Relaxed crystal structures

AgTaSb2S6 (R-3m), relaxed in r2SCAN+rVV10:
{"group": "R-3m", "cell": {"a": 6.846, "c": 20.061}, "sites": [["Ag", "3a", 0, 0, 0], ["Ta", "3b", 0, 0, 0.5], ["Sb", "6c", 0, 0, 0.1682], ["S", "18h", 0.1673, 0.8327, 0.0941]]}

AgTaSb2S6 (P21/c), relaxed in r2SCAN+rVV10:
{"group": "P2_1/c", "cell": {"a": 7.895, "b": 13.293, "c": 8.669, "beta": 91.25}, "sites": [["Ta", "4e", 0.1414, 0.0501, 0.1324], ["Ag", "4e", 0.6519, 0.0616, 0.1172], ["Sb", "4e", 0.3691, 0.1612, 0.4655], ["Sb", "4e", 0.8693, 0.1274, 0.5083], ["S", "4e", 0.3579, 0.1174, -0.0058], ["S", "4e", 0.9141, 0.1157, -0.0326], ["S", "4e", 0.3452, -0.0192, 0.3372], ["S", "4e", 0.8995, -0.0129, 0.3267], ["S", "4e", 0.1229, 0.2033, 0.2913], ["S", "4e", 0.62, 0.1996, 0.3162]]}

AgTaSb2S6 (Pmc21), relaxed in r2SCAN+rVV10:
{"group": "Pmc2_1", "cell": {"a": 3.685, "b": 13.885, "c": 9.019}, "sites": [["Ta", "2a", 0, 0.797, 0.135], ["Ag", "2b", 0.5, 0.6948, 0.9072], ["Sb", "2b", 0.5, 0.8947, 0.491], ["Sb", "2a", 0, 0.6191, 0.5392], ["S", "2b", 0.5, 0.8702, 0.9957], ["S", "2a", 0, 0.6367, 0.0809], ["S", "2b", 0.5, 0.7506, 0.3246], ["S", "2a", 0, 0.7819, 0.6433], ["S", "2a", 0, 0.9473, 0.297], ["S", "2b", 0.5, 0.5663, 0.7111]]}

AgTaSb2S6 (P21/c), relaxed in r2SCAN+rVV10:
{"group": "P2_1/c", "cell": {"a": 17.064, "b": 7.731, "c": 6.812, "beta": 91.23}, "sites": [["Ag", "4e", 0.1777, 0.0497, 0.1548], ["Ta", "4e", 0.0111, 0.7469, 0.3756], ["Sb", "4e", 0.3834, 0.1206, 0.5958], ["Sb", "4e", 0.3888, 0.6048, 0.5521], ["S", "4e", 0.0637, 0.067, 0.3837], ["S", "4e", 0.064, 0.0722, 0.8749], ["S", "4e", 0.1187, 0.7436, 0.1294], ["S", "4e", 0.2921, 0.1455, 0.9784], ["S", "4e", 0.3112, 0.6705, 0.8455], ["S", "4e", 0.471, 0.1642, 0.3055]]}

AgTaSb2S6 (P21/c), relaxed in r2SCAN+rVV10:
{"group": "P2_1/c", "cell": {"a": 17.788, "b": 8.593, "c": 6.225, "beta": 100.82}, "sites": [["Ta", "4e", 0.1483, 0.1297, 0.2491], ["Ag", "4e", 0.0782, 0.6279, 0.1668], ["Sb", "4e", 0.3433, 0.1056, 0.6581], ["Sb", "4e", 0.3304, 0.632, 0.66], ["S", "4e", 0.0722, 0.1614, 0.5337], ["S", "4e", 0.0937, 0.5854, 0.5759], ["S", "4e", 0.2367, 0.1729, -0.0105], ["S", "4e", 0.2352, 0.5609, 0.987], ["S", "4e", 0.414, 0.0739, 0.3493], ["S", "4e", 0.4132, 0.6563, 0.3663]]}

AgTaSb2S6 (Cc), relaxed in r2SCAN+rVV10:
{"group": "Cc", "cell": {"a": 7.971, "b": 17.277, "c": 14.121, "beta": 106.73}, "sites": [["Ta", "4a", 0.166, 0.9386, 0.55], ["Ta", "4a", 0.8302, 0.8131, 0.4329], ["Ag", "4a", 0.6673, 0.9299, 0.5406], ["Ag", "4a", 0.3302, 0.8197, 0.4367], ["Sb", "4a", 0.4577, 0.1211, 0.6123], ["Sb", "4a", 0.5445, 0.6283, 0.3673], ["Sb", "4a", 0.9473, 0.115, 0.6366], ["Sb", "4a", 0.0465, 0.6357, 0.3397], ["S", "4a", 0.4146, 0.8698, 0.6145], ["S", "4a", 0.5854, 0.882, 0.3652], ["S", "4a", 0.9636, 0.856, 0.601], ["S", "4a", 0.0369, 0.8933, 0.3814], ["S", "4a", 0.2023, 0.0211, 0.6921], ["S", "4a", 0.7959, 0.7306, 0.2909], ["S", "4a", 0.7283, 0.0296, 0.6756], ["S", "4a", 0.2696, 0.7183, 0.3004], ["S", "4a", 0.3312, 0.0335, 0.4717], ["S", "4a", 0.6659, 0.7157, 0.5083], ["S", "4a", 0.8928, 0.0495, 0.4724], ["S", "4a", 0.1107, 0.6994, 0.5082]]}

AgTaSb2S6 (P21), relaxed in r2SCAN+rVV10:
{"group": "P2_1", "cell": {"a": 7.983, "b": 13.486, "c": 9.57, "beta": 115.28}, "sites": [["Ta", "2a", 0.0697, 0.059, 0.8686], ["Ta", "2a", 0.6675, 0.9415, 0.6156], ["Ag", "2a", 0.5686, 0.0565, 0.8495], ["Ag", "2a", 0.1754, 0.9542, 0.6331], ["Sb", "2a", 0.5155, 0.123, 0.2322], ["Sb", "2a", 0.231, 0.8777, 0.2467], ["Sb", "2a", 0.9876, 0.1501, 0.2191], ["Sb", "2a", 0.7601, 0.8518, 0.2636], ["S", "2a", 0.2194, 0.128, 0.7367], ["S", "2a", 0.5312, 0.877, 0.7566], ["S", "2a", 0.759, 0.1102, 0.7004], ["S", "2a", 0.9837, 0.8904, 0.7754], ["S", "2a", 0.1139, 0.2035, 0.028], ["S", "2a", 0.6241, 0.8005, 0.4476], ["S", "2a", 0.6628, 0.1927, 0.0534], ["S", "2a", 0.0881, 0.8192, 0.4341], ["S", "2a", 0.3732, 0.9812, 0.0584], ["S", "2a", 0.3728, 0.0193, 0.4204], ["S", "2a", 0.9488, 0.9855, 0.0867], ["S", "2a", 0.8018, 0.0216, 0.3881]]}

AgTaSb2S6 (P-1), relaxed in r2SCAN+rVV10:
{"group": "P-1", "cell": {"a": 7.866, "b": 7.14, "c": 9.607, "alpha": 93.68, "beta": 115.48, "gamma": 75.16}, "sites": [["Ta", "2i", 0.1683, 0.1252, 0.1116], ["Ag", "2i", 0.6555, 0.1025, 0.1018], ["Sb", "2i", 0.5756, 0.2444, 0.4812], ["Sb", "2i", 0.0448, 0.2648, 0.4686], ["S", "2i", 0.269, 0.2596, 0.9673], ["S", "2i", 0.8244, 0.2128, 0.9529], ["S", "2i", 0.1514, 0.3884, 0.2806], ["S", "2i", 0.6919, 0.3737, 0.2991], ["S", "2i", 0.5094, 0.9678, 0.3191], ["S", "2i", 0.0749, 0.9518, 0.347]]}

AgTaSb2S6 (P21), relaxed in r2SCAN+rVV10:
{"group": "P2_1", "cell": {"a": 7.592, "b": 13.154, "c": 10.128, "beta": 115.49}, "sites": [["Ta", "2a", 0.1024, 0.035, 0.9519], ["Ta", "2a", 0.6808, 0.9684, 0.5946], ["Sb", "2a", 0.5849, 0.0534, 0.953], ["Sb", "2a", 0.1554, 0.9623, 0.593], ["Sb", "2a", 0.498, 0.2008, 0.2525], ["Sb", "2a", 0.2674, 0.8397, 0.3082], ["Ag", "2a", 1.0275, 0.1256, 0.2366], ["Ag", "2a", 0.7067, 0.817, 0.2606], ["S", "2a", 0.2531, 0.1229, 0.7916], ["S", "2a", 0.5207, 0.8924, 0.7521], ["S", "2a", 0.7649, 0.1101, 0.7742], ["S", "2a", 1, 0.8984, 0.761], ["S", "2a", 0.1565, 0.2053, 0.0592], ["S", "2a", 0.6129, 0.7969, 0.485], ["S", "2a", 0.6911, 0.2133, 0.1088], ["S", "2a", 0.0819, 0.7925, 0.4452], ["S", "2a", 0.4139, 0.9652, 0.0996], ["S", "2a", 0.3455, 0.0227, 0.4254], ["S", "2a", 0.9519, 0.9529, 0.0788], ["S", "2a", 0.8073, 0.0373, 0.4432]]}

AgBi2TaS6 (Pmc21), relaxed in r2SCAN+rVV10:
{"group": "Pmc2_1", "cell": {"a": 3.773, "b": 13.796, "c": 8.872}, "sites": [["Ag", "2a", 0, 0.1926, 0], ["Ta", "2b", 0.5, 0.2984, 0.2302], ["Bi", "2a", 0, 0.4015, 0.6033], ["Bi", "2b", 0.5, 0.1151, 0.6229], ["S", "2a", 0, 0.0598, 0.8063], ["S", "2a", 0, 0.2515, 0.4206], ["S", "2a", 0, 0.3696, 0.0903], ["S", "2b", 0.5, 0.1374, 0.1729], ["S", "2b", 0.5, 0.2828, 0.7498], ["S", "2b", 0.5, 0.451, 0.3872]]}

AgBi2TaS6 (P21), relaxed in r2SCAN+rVV10:
{"group": "P2_1", "cell": {"a": 8.096, "b": 13.32, "c": 9.663, "beta": 115.86}, "sites": [["Ta", "2a", 0.0758, 0.059, 0.8687], ["Ta", "2a", 0.659, 0.946, 0.6153], ["Ag", "2a", 0.5773, 0.0652, 0.8535], ["Ag", "2a", 0.1602, 0.9524, 0.6266], ["Bi", "2a", 0.4968, 0.1396, 0.2229], ["Bi", "2a", 0.2431, 0.8682, 0.2491], ["Bi", "2a", 0.9836, 0.1505, 0.2367], ["Bi", "2a", 0.763, 0.8593, 0.2446], ["S", "2a", 0.2197, 0.1254, 0.7338], ["S", "2a", 0.5255, 0.8838, 0.7574], ["S", "2a", 0.7635, 0.1138, 0.7033], ["S", "2a", 0.9724, 0.8911, 0.7699], ["S", "2a", 0.1171, 0.2053, 0.0249], ["S", "2a", 0.6196, 0.8067, 0.4442], ["S", "2a", 0.657, 0.2062, 0.046], ["S", "2a", 0.0915, 0.8149, 0.4389], ["S", "2a", 0.3693, 0.9795, 0.0553], ["S", "2a", 0.374, 0.0262, 0.4204], ["S", "2a", 0.943, 0.9844, 0.0846], ["S", "2a", 0.8066, 0.0332, 0.3846]]}

AgTaSb2S6 (Pbcn), relaxed in r2SCAN+rVV10:
{"group": "Pbcn", "cell": {"a": 9.154, "b": 7.981, "c": 12.041}, "sites": [["Ag", "4c", 0, 0.0888, 0.25], ["Ta", "4c", 0, 0.6721, 0.25], ["Sb", "8d", 0.1888, 0.4018, 0.028], ["S", "8d", 0.0566, 0.4058, 0.3792], ["S", "8d", 0.067, 0.1542, 0.8938], ["S", "8d", 0.2476, 0.3663, 0.6761]]}
